Relaxed surfaces of LiAgSi2Zn2O8H2 (P1)

Miller indices refer to the conventional cell with roughly a = 4.4 Å, b = 4.4 Å, c = 9.3 Å, alpha = 88.2°, beta = 102.3°, gamma = 90.0°. A slab's termination, or an adsorbate's site, needn't be the most stable one. Unless it was free, the lattice is the bulk crystal's, which may come from another functional.

A (001) slab (2 Ag, 4 H, 2 Li, 16 O, 4 Si and 4 Zn atoms), relaxed in r2SCAN+D4 with the first 18 atoms held:
32
Lattice="4.3215 0 0 -0.0026 4.3708 0 0 0 32.2099" pbc="T T F"
Ag 2.089 0.327 11.528
Li 4.254 2.517 11.536
O 1.059 1.674 13.012
O 3.143 3.374 13.013
Si 2.072 2.557 13.942
Zn 4.29 0.316 13.997
O 2.985 1.523 14.872
O 1.208 3.521 14.904
H 3.107 1.75 15.88
H 1.036 3.583 16.33
O 3.17 1.982 17.294
O 0.844 3.779 17.332
Zn 2.05 0.708 18.219
Si 4.149 2.839 18.249
O 0.689 1.805 19.18
O 3.357 3.923 19.184
Li 4.191 0.671 20.665
Ag 2.024 2.852 20.658
H 1.784 0.501 7.992
O 1.025 1.115 8.243
O 3.108 3.922 8.23
Zn 2.106 2.559 9.136
Si 4.19 0.299 9.16
O 3.457 1.435 10.077
O 0.71 3.617 10.087
O 3.067 1.55 22.162
O 1.034 4.167 22.182
Si 1.987 0.75 23.103
Zn 4.241 2.822 23.138
O 1.092 1.651 24.067
O 2.997 4.133 24.061
H 3.614 0.325 24.563
